Relaxed point defects in ZrTiN2S (P63mc)

Each is one defect in a periodic cell, named by the atoms that it adds and removes. Nearby atoms may have rearranged, and its site needn't be the most stable one. Unless it was free, the lattice is the bulk crystal's, which may come from another functional.

One N vacancy (N35S18Ti18Zr18, charge +3), loosely relaxed in r2SCAN:
89
Lattice="10.5421 0 0 5.271 9.1297 0 0 0 12.5174" pbc="T T T"
N 1.607 1.097 0.494
N 8.931 1.1 0.49
N 10.538 3.885 0.492
N 3.499 4.053 0.634
N 7.039 4.052 0.63
N 5.267 7.115 0.63
N 5.269 1.021 0.707
N 8.782 7.105 0.704
N 12.302 7.102 0.706
Zr 3.486 2.024 1.189
Zr 7.047 2.025 1.189
Zr 5.267 5.071 1.209
Zr 8.797 5.057 1.189
Zr 12.277 5.055 1.188
Zr 7.016 8.137 1.188
Zr 14.06 8.138 1.188
Zr 10.539 8.116 1.261
Zr 10.535 2.028 1.452
S 3.468 0.025 3.037
S 7.07 0.027 3.037
S 5.269 3.046 3.04
S 10.54 6.038 3.031
S 3.514 6.086 3.042
S 7.024 6.086 3.035
S 1.772 3.053 3.073
S 8.765 3.054 3.077
S 5.269 9.107 3.075
Ti 5.272 5.071 4.905
Ti 3.513 2.034 4.951
Ti 7.033 2.036 4.951
Ti 10.545 2.029 4.994
Ti 8.784 5.066 4.955
Ti 12.307 5.066 4.952
Ti 7.023 8.117 4.954
Ti 10.545 8.117 4.982
Ti 14.067 8.115 4.95
N 1.748 1.021 5.265
N 5.273 1.021 5.253
N 8.795 1.019 5.264
N 10.544 4.047 5.264
N 3.513 4.055 5.251
N 7.028 4.059 5.251
N 5.273 7.102 5.251
N 8.782 7.1 5.255
N 12.302 7.1 5.253
N 5.269 5.073 6.913
N 10.541 8.118 6.95
N 3.496 2.036 6.964
N 7.045 2.038 6.963
N 10.54 2.03 6.992
N 8.786 5.053 6.962
N 12.298 5.055 6.962
N 7.011 8.128 6.964
N 14.071 8.126 6.964
Zr 1.761 1.018 7.486
Zr 5.273 1.033 7.474
Zr 8.784 1.016 7.483
Zr 3.534 4.071 7.478
Zr 7.008 4.073 7.475
Zr 10.546 4.065 7.485
Zr 5.272 7.081 7.477
Zr 8.775 7.097 7.474
Zr 12.311 7.098 7.474
S 5.271 3.051 9.316
S 3.519 6.082 9.317
S 7.022 6.082 9.316
S 10.541 6.122 9.309
S 8.815 9.112 9.315
S 12.268 9.113 9.312
S 10.541 0.091 9.544
S 8.863 2.998 9.545
S 12.222 2.999 9.529
Ti 1.985 0.875 11.094
Ti 8.548 0.877 11.089
Ti 10.535 4.326 11.097
Ti 5.268 0.981 11.217
Ti 3.523 4.06 11.177
Ti 7.011 4.06 11.172
Ti 5.266 7.082 11.171
Ti 8.814 7.119 11.217
Ti 12.269 7.117 11.217
N 3.572 1.989 11.496
N 6.963 1.987 11.495
N 5.268 5.068 11.487
N 8.792 5.149 11.496
N 12.288 5.146 11.495
N 7.09 8.082 11.493
N 10.543 8.117 11.533
N 13.988 8.083 11.491

One N vacancy (N35S18Ti18Zr18, charge +1), relaxed in r2SCAN:
89
Lattice="10.5421 0 0 5.271 9.1297 0 0 0 12.5174" pbc="T T T"
N 1.668 1.061 0.564
N 8.873 1.066 0.565
N 10.538 3.963 0.567
N 5.266 1.019 0.7
N 3.505 4.053 0.663
N 7.033 4.051 0.656
N 5.265 7.113 0.652
N 8.785 7.102 0.698
N 12.295 7.098 0.698
Zr 3.491 2.021 1.194
Zr 7.039 2.019 1.192
Zr 5.267 5.073 1.213
Zr 8.793 5.06 1.194
Zr 12.282 5.059 1.195
Zr 7.02 8.13 1.192
Zr 10.538 8.117 1.239
Zr 14.05 8.131 1.192
Zr 10.538 2.027 1.324
S 3.483 0.017 3.047
S 7.055 0.017 3.045
S 7.024 6.088 3.049
S 1.763 3.048 3.072
S 5.27 3.045 3.057
S 8.776 3.049 3.074
S 10.539 6.056 3.053
S 14.055 6.088 3.053
S 5.269 9.12 3.076
Ti 3.514 2.037 4.949
Ti 7.036 2.036 4.948
Ti 5.275 5.073 4.924
Ti 12.305 5.07 4.949
Ti 14.068 8.119 4.949
Ti 10.546 2.029 4.977
Ti 8.788 5.069 4.951
Ti 7.024 8.119 4.951
Ti 10.546 8.118 4.971
N 1.752 1.021 5.261
N 5.274 1.018 5.252
N 8.79 1.02 5.261
N 10.546 4.048 5.262
N 3.514 4.059 5.252
N 7.03 4.062 5.252
N 5.272 7.102 5.253
N 8.781 7.102 5.255
N 12.304 7.105 5.253
N 5.27 5.073 6.923
N 10.541 8.117 6.944
N 3.503 2.035 6.951
N 7.039 2.037 6.951
N 10.54 2.028 6.975
N 8.789 5.061 6.951
N 12.296 5.065 6.951
N 7.016 8.127 6.953
N 14.067 8.125 6.953
Zr 1.763 1.021 7.49
Zr 5.273 1.027 7.478
Zr 8.782 1.019 7.489
Zr 3.524 4.067 7.481
Zr 7.02 4.069 7.478
Zr 10.548 4.063 7.49
Zr 5.273 7.093 7.479
Zr 8.778 7.101 7.478
Zr 12.309 7.103 7.478
S 5.271 3.051 9.309
S 3.52 6.083 9.308
S 7.022 6.082 9.306
S 10.542 6.105 9.316
S 8.8 9.124 9.311
S 12.284 9.124 9.308
S 12.25 3.015 9.431
S 10.541 0.06 9.457
S 8.836 3.012 9.451
Ti 1.881 0.933 11.118
Ti 8.653 0.934 11.116
Ti 10.537 4.205 11.119
Ti 5.265 0.995 11.213
Ti 3.515 4.054 11.197
Ti 7.021 4.055 11.192
Ti 5.267 7.091 11.188
Ti 8.8 7.106 11.218
Ti 12.277 7.103 11.214
N 3.552 2.013 11.498
N 6.979 2.002 11.498
N 5.268 5.07 11.499
N 8.774 5.116 11.498
N 12.305 5.111 11.499
N 7.065 8.081 11.496
N 10.542 8.12 11.523
N 14.004 8.086 11.495

One N vacancy (N35S18Ti18Zr18, charge +2, atomic moments summing to 0.7 μB), loosely relaxed in r2SCAN:
89
Lattice="10.5421 0 0 5.271 9.1297 0 0 0 12.5174" pbc="T T T"
N 1.637 1.079 0.535
N 8.905 1.084 0.531
N 10.538 3.925 0.535
N 3.503 4.054 0.647
N 7.035 4.05 0.641
N 5.264 7.115 0.639
N 5.266 1.022 0.702
N 8.784 7.103 0.699
N 12.298 7.098 0.701
Zr 3.487 2.023 1.191
Zr 7.043 2.02 1.19
Zr 5.268 5.073 1.211
Zr 8.793 5.057 1.191
Zr 12.28 5.055 1.191
Zr 7.017 8.132 1.19
Zr 10.54 8.118 1.249
Zr 14.053 8.135 1.19
Zr 10.538 2.029 1.397
S 3.475 0.021 3.041
S 7.063 0.022 3.041
S 10.539 6.047 3.043
S 7.025 6.087 3.042
S 14.055 6.087 3.049
S 5.271 3.046 3.05
S 1.768 3.051 3.076
S 8.77 3.052 3.078
S 5.269 9.113 3.078
Ti 3.513 2.036 4.95
Ti 7.035 2.036 4.95
Ti 5.274 5.073 4.916
Ti 10.546 2.03 4.984
Ti 8.786 5.068 4.954
Ti 12.307 5.068 4.951
Ti 7.024 8.118 4.953
Ti 10.546 8.118 4.978
Ti 14.068 8.117 4.95
N 1.75 1.022 5.264
N 5.274 1.018 5.254
N 8.793 1.02 5.263
N 10.546 4.048 5.264
N 3.514 4.058 5.253
N 7.029 4.062 5.254
N 5.273 7.101 5.254
N 8.782 7.101 5.257
N 12.303 7.103 5.255
N 5.27 5.073 6.919
N 10.541 8.117 6.949
N 3.501 2.036 6.957
N 7.042 2.038 6.957
N 10.54 2.029 6.982
N 8.788 5.057 6.957
N 12.298 5.061 6.956
N 7.014 8.127 6.959
N 14.069 8.125 6.958
Zr 1.763 1.02 7.488
Zr 5.274 1.03 7.478
Zr 8.783 1.017 7.486
Zr 3.53 4.069 7.482
Zr 7.014 4.071 7.48
Zr 10.547 4.065 7.488
Zr 5.273 7.087 7.481
Zr 8.776 7.099 7.479
Zr 12.311 7.1 7.478
S 5.271 3.051 9.312
S 3.52 6.083 9.312
S 7.021 6.082 9.309
S 10.542 6.111 9.314
S 8.805 9.119 9.312
S 12.277 9.119 9.31
S 10.539 0.074 9.495
S 8.847 3.006 9.49
S 12.24 3.01 9.468
Ti 1.93 0.906 11.101
Ti 8.599 0.905 11.098
Ti 10.536 4.26 11.1
Ti 5.265 0.988 11.214
Ti 3.517 4.057 11.185
Ti 7.017 4.057 11.179
Ti 5.267 7.087 11.177
Ti 8.806 7.112 11.217
Ti 12.272 7.109 11.214
N 3.56 2.001 11.497
N 6.972 1.993 11.495
N 5.268 5.069 11.493
N 8.783 5.13 11.496
N 12.297 5.126 11.496
N 7.077 8.082 11.495
N 10.542 8.119 11.527
N 13.994 8.086 11.493

One S vacancy (N36S17Ti18Zr18, charge +2), loosely relaxed in r2SCAN:
89
Lattice="10.5421 0 0 5.271 9.1297 0 0 0 12.5174" pbc="T T T"
N 10.542 4.111 0.644
N 8.83 7.075 0.646
N 12.256 7.076 0.645
N 1.692 0.977 0.726
N 5.27 1.031 0.683
N 8.849 0.978 0.726
N 3.527 4.049 0.682
N 7.013 4.05 0.68
N 5.27 7.175 0.729
Zr 10.539 2.11 1.132
Zr 7.096 8.072 1.134
Zr 13.982 8.073 1.135
Zr 3.495 2.018 1.225
Zr 7.042 2.018 1.225
Zr 5.268 5.089 1.226
Zr 8.773 5.065 1.219
Zr 12.305 5.066 1.219
Zr 10.541 8.123 1.219
S 8.816 3.012 3.05
S 5.271 3.043 3.072
S 12.27 3.011 3.051
S 7.017 6.129 3.051
S 10.544 6.086 3.076
S 14.07 6.127 3.053
S 8.743 9.12 3.052
S 12.341 9.121 3.053
Ti 3.524 2.03 4.895
Ti 7.022 2.031 4.896
Ti 5.276 5.059 4.896
Ti 10.545 2.063 5.029
Ti 8.806 5.078 4.956
Ti 12.289 5.078 4.955
Ti 7.062 8.096 5.029
Ti 10.546 8.094 4.955
Ti 14.028 8.095 5.03
N 1.655 0.955 5.178
N 5.271 1.026 5.218
N 8.89 0.958 5.177
N 3.526 4.048 5.218
N 7.021 4.05 5.218
N 5.276 7.22 5.178
N 10.543 4.085 5.273
N 8.812 7.085 5.273
N 12.279 7.086 5.273
N 3.481 2.008 6.884
N 7.059 2.009 6.883
N 5.271 5.108 6.881
N 8.774 5.065 6.948
N 12.312 5.064 6.946
N 10.544 8.13 6.945
N 10.543 2.045 6.971
N 7.045 8.107 6.97
N 14.044 8.108 6.969
Zr 1.757 1.015 7.49
Zr 5.273 1.026 7.452
Zr 8.79 1.016 7.49
Zr 3.526 4.054 7.453
Zr 7.023 4.055 7.454
Zr 10.545 4.074 7.501
Zr 5.276 7.106 7.489
Zr 8.801 7.096 7.5
Zr 12.29 7.096 7.501
S 3.518 0.011 9.318
S 7.026 0.012 9.316
S 1.77 3.039 9.316
S 5.272 3.043 9.317
S 8.773 3.039 9.317
S 3.526 6.076 9.315
S 7.018 6.076 9.316
S 10.544 6.086 9.347
S 5.271 9.127 9.358
Ti 1.76 1.013 11.203
Ti 5.269 0.994 11.205
Ti 8.78 1.012 11.201
Ti 3.502 4.061 11.206
Ti 7.038 4.06 11.205
Ti 10.541 4.073 11.166
Ti 5.269 7.093 11.203
Ti 8.8 7.087 11.167
Ti 12.283 7.086 11.165
N 3.467 1.999 11.525
N 7.072 1.999 11.524
N 10.542 2.073 11.493
N 5.268 5.122 11.524
N 8.76 5.056 11.49
N 12.325 5.058 11.489
N 7.065 8.089 11.494
N 10.542 8.141 11.491
N 14.019 8.091 11.494

One Zr vacancy (N36S18Ti18Zr17, charge -4), loosely relaxed in r2SCAN:
89
Lattice="10.5421 0 0 5.271 9.1297 0 0 0 12.5174" pbc="T T T"
N 1.784 0.995 0.661
N 5.27 1.029 0.683
N 8.759 1 0.667
N 3.516 4.059 0.707
N 7.02 4.058 0.707
N 10.538 4.098 0.659
N 5.268 7.095 0.708
N 8.767 7.092 0.685
N 12.309 7.095 0.683
Zr 3.448 2.015 1.219
Zr 7.087 2.013 1.22
Zr 8.822 5.025 1.214
Zr 12.253 5.025 1.216
Zr 5.265 5.069 1.241
Zr 10.537 8.114 1.183
Zr 7.004 8.172 1.215
Zr 14.071 8.175 1.219
S 8.791 9.125 3.05
S 5.271 3.041 3.084
S 7.029 6.087 3.088
S 10.541 6.094 3.051
S 14.054 6.088 3.084
S 12.29 9.125 3.052
S 1.771 3.051 3.167
S 8.771 3.051 3.17
S 5.27 9.115 3.168
Ti 10.547 2.033 4.828
Ti 3.509 2.053 4.916
Ti 7.043 2.054 4.917
Ti 8.775 5.054 4.912
Ti 12.321 5.054 4.914
Ti 7.009 8.115 4.912
Ti 10.547 8.117 4.931
Ti 14.086 8.115 4.915
Ti 5.276 5.076 4.974
N 1.785 1.002 5.235
N 5.27 1.012 5.236
N 8.759 1 5.237
N 10.545 4.086 5.234
N 8.793 7.108 5.234
N 12.295 7.105 5.234
N 3.542 4.078 5.279
N 7.003 4.074 5.28
N 5.271 7.073 5.278
N 3.518 2.036 6.918
N 7.022 2.034 6.919
N 10.542 2.031 6.868
N 8.783 5.079 6.915
N 12.302 5.078 6.917
N 7.029 8.112 6.915
N 10.543 8.118 6.916
N 14.054 8.112 6.918
N 5.272 5.075 6.972
Zr 1.752 1.022 7.454
Zr 5.272 1.017 7.457
Zr 8.793 1.023 7.454
Zr 3.51 4.061 7.483
Zr 7.036 4.06 7.483
Zr 10.543 4.055 7.453
Zr 5.273 7.113 7.483
Zr 8.787 7.108 7.455
Zr 12.299 7.107 7.456
S 5.27 9.121 9.248
S 3.514 0 9.295
S 7.024 0 9.297
S 5.27 3.041 9.311
S 1.768 3.053 9.256
S 8.776 3.052 9.252
S 7.03 6.09 9.307
S 10.54 6.088 9.299
S 14.053 6.091 9.31
Ti 5.269 1.038 11.231
Ti 3.518 4.057 11.234
Ti 7.018 4.056 11.238
Ti 5.267 7.088 11.239
Ti 8.755 7.081 11.229
Ti 12.322 7.081 11.229
Ti 1.701 1.045 11.29
Ti 8.837 1.044 11.297
N 10.542 2.031 11.347
Ti 10.542 3.991 11.285
N 3.52 2.063 11.5
N 7.021 2.063 11.501
N 5.269 5.072 11.527
N 8.74 5.059 11.499
N 12.338 5.061 11.499
N 6.995 8.088 11.501
N 10.537 8.114 11.505
N 14.083 8.089 11.502

One Ti vacancy (N36S18Ti17Zr18, charge -4), loosely relaxed in r2SCAN:
89
Lattice="10.5421 0 0 5.271 9.1297 0 0 0 12.5174" pbc="T T T"
N 5.267 1.032 0.645
N 3.523 4.066 0.641
N 7.014 4.065 0.642
N 5.269 7.088 0.641
N 8.768 7.092 0.645
N 12.308 7.095 0.644
N 1.748 1.018 0.664
N 8.788 1.019 0.664
N 10.538 4.052 0.664
Zr 3.496 2.04 1.219
Zr 7.037 2.038 1.219
Zr 5.267 5.072 1.201
Zr 8.779 5.056 1.22
Zr 12.297 5.056 1.218
Zr 7.009 8.123 1.22
Zr 10.537 8.116 1.184
Zr 14.067 8.122 1.22
Zr 10.538 2.03 1.296
S 5.271 3.039 3.031
S 1.775 3.057 3.017
S 8.763 3.055 3.021
S 7.031 6.09 3.034
S 10.54 6.124 2.963
S 14.049 6.091 3.03
S 5.27 9.107 3.018
S 8.815 9.112 2.962
S 12.264 9.113 2.961
Ti 3.536 1.991 4.955
Ti 7.015 1.992 4.956
Ti 5.275 5.071 4.981
Ti 8.814 5.104 4.959
Ti 12.279 5.105 4.957
Ti 7.072 8.12 4.959
Ti 10.545 8.114 4.987
Ti 14.02 8.119 4.959
N 2.063 0.84 5.26
N 8.48 0.836 5.259
N 5.271 0.984 5.255
N 3.537 4.071 5.26
N 7.003 4.063 5.26
N 10.545 4.405 5.26
N 5.267 7.074 5.26
N 8.814 7.116 5.254
N 12.273 7.116 5.255
N 10.542 2.029 7.002
N 3.542 2.057 6.973
N 7.002 2.054 6.977
N 5.274 5.074 6.982
N 8.747 5.082 6.971
N 12.339 5.083 6.975
N 7.017 8.078 6.972
N 10.542 8.117 6.959
N 14.066 8.078 6.977
Zr 1.735 1.033 7.394
Zr 8.812 1.031 7.395
Zr 10.546 4.031 7.395
Zr 5.273 1.024 7.486
Zr 3.522 4.063 7.47
Zr 7.024 4.061 7.471
Zr 5.272 7.097 7.47
Zr 8.782 7.101 7.486
Zr 12.306 7.101 7.485
S 3.507 0.003 9.326
S 7.031 0 9.329
S 1.763 3.046 9.335
S 8.781 3.046 9.339
S 10.54 6.08 9.327
S 5.271 9.124 9.34
S 5.271 3.04 9.355
S 3.513 6.086 9.356
S 7.028 6.086 9.354
Ti 1.741 1.016 11.196
Ti 5.266 1.017 11.199
Ti 8.793 1.016 11.198
Ti 7.029 4.049 11.18
Ti 10.537 4.039 11.197
Ti 3.507 4.051 11.179
Ti 5.268 7.1 11.18
Ti 8.774 7.091 11.199
Ti 12.301 7.093 11.199
N 3.501 2.026 11.502
N 7.033 2.026 11.503
N 10.54 2.028 11.52
N 5.268 5.07 11.487
N 8.786 5.063 11.502
N 12.291 5.064 11.503
N 7.022 8.122 11.502
N 10.537 8.115 11.493
N 14.056 8.121 11.504

One interstitial N atom (N37S18Ti18Zr18, charge +1), loosely relaxed in r2SCAN:
91
Lattice="10.5421 0 0 5.271 9.1297 0 0 0 12.5174" pbc="T T T"
N 8.802 7.078 0.649
N 1.79 1.011 0.653
N 5.277 1.01 0.651
N 8.804 1.019 0.694
N 7.054 4.035 0.695
N 10.552 4.034 0.696
N 3.533 4.067 0.691
N 5.284 7.084 0.671
N 12.323 7.083 0.669
Zr 3.533 2.019 1.194
Zr 7.032 2.004 1.208
Zr 10.571 2.004 1.207
Zr 5.302 5.067 1.214
Zr 8.803 5.064 1.222
Zr 12.301 5.069 1.212
Zr 7.053 8.102 1.187
Zr 10.552 8.101 1.186
Zr 14.072 8.114 1.211
S 10.55 6.082 3.049
S 5.349 9.102 2.995
S 8.805 9.119 3.042
S 12.259 9.103 2.981
S 1.805 3.059 3.055
S 5.261 3.059 3.056
S 3.532 6.087 3.095
S 7.057 6.082 3.051
S 8.804 3.002 3.175
Ti 6.8 2.171 4.858
Ti 10.814 2.16 4.857
Ti 8.815 5.077 4.935
Ti 7.069 8.099 4.945
Ti 10.558 8.1 4.95
Ti 3.537 2.06 4.954
Ti 5.284 5.084 4.966
Ti 12.336 5.076 4.965
Ti 14.082 7.9 4.96
N 8.179 0.724 5.072
N 9.416 0.722 5.071
N 1.839 1.045 5.242
N 5.229 1.048 5.242
N 8.809 7.103 5.242
N 3.535 4.066 5.271
N 7.001 4.113 5.25
N 10.607 4.111 5.25
N 5.347 7.05 5.269
N 12.263 7.047 5.269
N 7.112 2.014 6.889
N 10.496 2.012 6.887
N 8.805 5.072 6.918
N 7.056 8.14 6.928
N 10.557 8.142 6.93
N 3.533 2.035 6.968
N 5.287 5.065 6.976
N 12.324 5.063 6.976
N 14.078 8.082 6.974
Zr 1.766 1.033 7.475
Zr 5.302 1.035 7.473
Zr 3.535 4.057 7.51
Zr 7.055 4.051 7.476
Zr 10.557 4.051 7.475
Zr 5.311 7.092 7.498
Zr 8.806 7.109 7.474
Zr 12.302 7.091 7.497
Zr 8.807 0.984 7.623
S 3.532 0.002 9.324
S 1.751 3.03 9.323
S 5.317 3.029 9.324
S 8.805 3.033 9.328
S 7.064 6.08 9.318
S 10.547 6.08 9.318
S 5.303 9.123 9.334
S 12.307 9.124 9.333
S 3.535 6.08 9.366
Ti 1.781 1.005 11.187
Ti 5.287 1.005 11.186
Ti 8.804 1 11.231
Ti 7.051 4.035 11.218
Ti 10.557 4.034 11.218
Ti 3.534 4.056 11.217
Ti 5.291 7.081 11.208
Ti 8.803 7.075 11.182
Ti 12.318 7.079 11.205
N 3.534 2.044 11.493
N 7.052 2.01 11.51
N 10.56 2.01 11.51
N 8.803 5.046 11.507
N 5.31 5.054 11.513
N 12.302 5.051 11.512
N 7.043 8.103 11.489
N 10.567 8.102 11.488
N 14.075 8.121 11.514

One interstitial N atom (N37S18Ti18Zr18, charge +3), loosely relaxed in r2SCAN:
91
Lattice="10.5421 0 0 5.271 9.1297 0 0 0 12.5174" pbc="T T T"
N 12.295 7.104 0.632
N 1.755 1.026 0.657
N 5.252 1.024 0.683
N 8.818 1.015 0.699
N 3.528 4.11 0.659
N 7.028 4.064 0.69
N 10.529 4.119 0.657
N 5.26 7.133 0.655
N 8.8 7.132 0.654
Zr 7.028 8.112 1.054
Zr 10.568 8.109 1.147
Zr 14.018 8.099 1.14
Zr 7.03 2.027 1.219
Zr 3.504 2.095 1.155
Zr 10.55 2.106 1.151
Zr 5.276 5.1 1.219
Zr 8.774 5.101 1.221
Zr 12.297 5.091 1.206
S 7.029 0.004 3.047
S 12.3 3.113 3.019
S 7.031 6.16 3.047
S 3.464 0.201 3.073
S 10.609 0.223 3.082
S 5.277 3.065 3.074
S 8.779 3.072 3.073
S 10.538 6.139 3.068
S 14.07 6.14 3.067
N 1.685 0.152 3.87
Ti 7.028 2.03 4.929
Ti 3.62 2.081 4.904
Ti 10.432 2.104 4.914
Ti 12.307 5.069 4.943
N 1.737 1.009 4.97
Ti 5.264 5.022 4.952
Ti 8.796 5.024 4.956
Ti 10.581 8.078 4.994
Ti 14.032 8.081 5.001
Ti 7.044 7.76 5.114
N 5.286 1.001 5.229
N 8.768 1.003 5.233
N 3.521 4.05 5.242
N 10.536 4.052 5.249
N 7.026 4.049 5.251
N 5.25 7.025 5.297
N 8.823 7.013 5.301
N 12.306 7.096 5.269
N 3.439 1.96 6.873
N 7.024 2.002 6.931
N 10.608 1.964 6.882
N 12.3 5.062 6.926
N 5.256 5.027 6.96
N 8.795 5.022 6.963
N 7.032 8.079 7.03
N 10.542 8.103 6.952
N 14.061 8.105 6.953
Zr 5.264 1.009 7.475
Zr 8.791 1.013 7.477
Zr 3.501 4.015 7.476
Zr 7.027 4.03 7.497
Zr 10.558 4.018 7.481
Zr 5.252 7.05 7.544
Zr 8.813 7.048 7.545
Zr 12.304 7.09 7.504
Zr 1.756 0.961 7.594
S 7.028 0.002 9.315
S 1.758 3.025 9.308
S 5.257 3.016 9.315
S 8.797 3.017 9.315
S 3.503 6.062 9.331
S 7.029 6.054 9.339
S 10.557 6.065 9.333
S 8.803 9.124 9.35
S 15.795 9.126 9.356
Ti 1.757 1.05 11.178
Ti 5.274 1.024 11.189
Ti 8.784 1.026 11.194
Ti 3.515 4.082 11.183
Ti 7.027 4.069 11.217
Ti 10.536 4.085 11.182
Ti 5.257 7.089 11.168
Ti 8.795 7.09 11.17
Ti 12.297 7.096 11.151
N 7.037 2.021 11.516
N 3.503 2.061 11.486
N 10.55 2.071 11.486
N 5.285 5.091 11.5
N 8.769 5.091 11.5
N 12.302 5.071 11.484
N 7.031 8.114 11.459
N 10.558 8.126 11.478
N 14.04 8.12 11.478

One interstitial N atom (N37S18Ti18Zr18, charge -1), loosely relaxed in r2SCAN:
91
Lattice="10.5421 0 0 5.271 9.1297 0 0 0 12.5174" pbc="T T T"
N 5.305 1.018 0.648
N 1.773 1.012 0.693
N 8.8 1.02 0.693
N 3.53 4.044 0.682
N 10.547 4.041 0.698
N 7.04 4.058 0.703
N 5.295 7.09 0.68
N 8.798 7.076 0.653
N 12.343 7.075 0.656
Zr 3.536 2.007 1.219
Zr 7.041 2.019 1.227
Zr 5.27 5.071 1.221
Zr 8.803 5.068 1.23
Zr 12.313 5.053 1.235
Zr 7.055 8.112 1.22
Zr 10.578 8.096 1.171
Zr 14.08 8.11 1.232
Zr 10.563 2.013 1.251
S 8.952 9.045 2.887
S 3.514 6.086 3.043
S 10.562 6.08 3.037
S 5.282 9.115 3.044
S 12.318 9.118 3.034
S 1.776 3.035 3.072
S 5.287 3.046 3.065
S 8.783 3.046 3.092
S 7.033 6.087 3.078
N 2.372 0.673 4.84
Ti 3.697 2.07 4.869
Ti 7.057 7.98 4.888
Ti 7.017 2.054 4.984
Ti 10.307 2.151 5.033
Ti 5.247 5.093 4.979
Ti 8.761 5.084 4.985
Ti 12.288 5.082 4.975
Ti 10.532 8.114 4.956
Ti 14.034 8.118 4.983
N 5.333 1.026 5.252
N 8.672 1.01 5.298
N 3.516 4.126 5.259
N 7.004 4.077 5.284
N 10.497 4.159 5.297
N 5.198 7.078 5.267
N 8.81 7.057 5.255
N 12.276 7.113 5.264
N 1.296 1.168 5.453
N 3.457 2.033 6.926
N 10.513 8.144 6.941
N 6.967 2.068 6.995
N 5.25 5.087 6.981
N 8.727 5.107 6.991
N 12.286 5.089 6.96
N 7.005 8.135 6.954
N 14.031 8.126 6.966
N 10.363 2.132 7.086
Zr 5.21 1.044 7.491
Zr 8.698 1.032 7.543
Zr 3.492 4.061 7.479
Zr 6.995 4.084 7.519
Zr 10.494 4.128 7.534
Zr 5.255 7.122 7.486
Zr 8.746 7.143 7.493
Zr 12.274 7.12 7.491
Zr 1.653 1.067 7.565
S 3.487 0.019 9.335
S 10.51 0.003 9.35
S 12.282 3.067 9.347
S 10.53 6.116 9.344
S 6.995 0.001 9.353
S 5.237 3.047 9.353
S 8.74 3.073 9.406
S 7.01 6.109 9.363
S 14.04 6.093 9.351
Ti 1.765 1.004 11.231
Ti 5.282 1.008 11.2
Ti 8.796 1.015 11.229
Ti 3.521 4.045 11.214
Ti 7.045 4.046 11.222
Ti 10.544 4.039 11.231
Ti 5.279 7.09 11.215
Ti 8.792 7.085 11.205
Ti 12.325 7.078 11.203
N 3.518 2.015 11.517
N 7.045 2.031 11.521
N 10.561 2.015 11.531
N 12.3 5.047 11.519
N 5.276 5.063 11.52
N 8.8 5.06 11.524
N 7.039 8.122 11.519
N 10.554 8.105 11.493
N 14.078 8.12 11.518

One interstitial N atom (N37S18Ti18Zr18, charge -3), loosely relaxed in r2SCAN:
91
Lattice="10.5421 0 0 5.271 9.1297 0 0 0 12.5174" pbc="T T T"
N 1.756 1.016 0.649
N 10.539 4.055 0.646
N 8.78 7.102 0.646
N 12.3 7.102 0.647
N 5.268 1.02 0.667
N 8.78 1.016 0.651
N 3.516 4.055 0.669
N 7.02 4.054 0.668
N 5.269 7.098 0.651
Zr 3.504 2.024 1.214
Zr 7.029 2.024 1.214
Zr 10.538 2.032 1.199
Zr 5.267 5.077 1.216
Zr 8.781 5.071 1.205
Zr 12.294 5.072 1.207
Zr 7.027 8.114 1.201
Zr 10.538 8.114 1.205
Zr 14.05 8.113 1.201
S -0.001 0.001 2.977
S 5.269 3.043 3.044
S 8.791 3.05 3.027
S 12.29 3.053 3.024
S 7.038 6.089 3.024
S 10.539 6.088 2.979
S 14.046 6.094 3.027
S 8.789 9.12 3.021
S 12.297 9.119 3.024
Ti 10.548 1.865 5.015
Ti 3.58 2.067 4.962
Ti 6.976 2.065 4.961
Ti 5.278 5.003 4.963
Ti 8.823 5.095 4.979
Ti 12.271 5.095 4.98
Ti 10.548 8.08 4.979
Ti 6.893 8.202 5.018
Ti 14.234 8.213 5.014
N 1.913 1.102 5.19
N 8.645 1.1 5.196
N 5.282 6.932 5.198
N 5.274 1.017 5.268
N 3.52 4.058 5.268
N 7.022 4.052 5.266
N 10.543 4.157 5.255
N 8.866 7.058 5.256
N 12.213 7.051 5.257
N 0.011 0.003 5.985
N 3.51 2.027 6.978
N 7.039 2.025 6.977
N 10.541 2.19 6.99
N 5.274 5.083 6.978
N 8.755 5.058 6.972
N 12.329 5.056 6.973
N 7.167 8.038 6.996
N 13.923 8.038 6.995
N 10.543 8.15 6.973
Zr 1.684 0.975 7.394
Zr 8.858 0.974 7.398
Zr 5.273 7.186 7.4
Zr 5.273 1.03 7.49
Zr 3.528 4.055 7.49
Zr 7.017 4.052 7.49
Zr 10.544 4.121 7.497
Zr 8.84 7.075 7.501
Zr 12.252 7.075 7.497
S 0.001 0.002 9.319
S 1.756 3.035 9.35
S 5.271 3.043 9.341
S 3.509 0.003 9.352
S 7.033 0.002 9.352
S 8.784 3.033 9.352
S 3.52 6.087 9.354
S 7.02 6.089 9.354
S 10.541 6.083 9.38
Ti 1.762 1.014 11.175
Ti 5.267 1.003 11.196
Ti 8.772 1.014 11.177
Ti 10.536 4.038 11.184
Ti 3.503 4.055 11.199
Ti 7.028 4.053 11.197
Ti 5.266 7.08 11.178
Ti 8.767 7.102 11.185
Ti 12.307 7.101 11.186
N 3.514 2.03 11.507
N 7.019 2.029 11.507
N 10.539 2.017 11.496
N 5.267 5.064 11.509
N 8.776 5.066 11.502
N 12.3 5.067 11.503
N 7.017 8.118 11.497
N 10.539 8.118 11.503
N 14.062 8.117 11.497
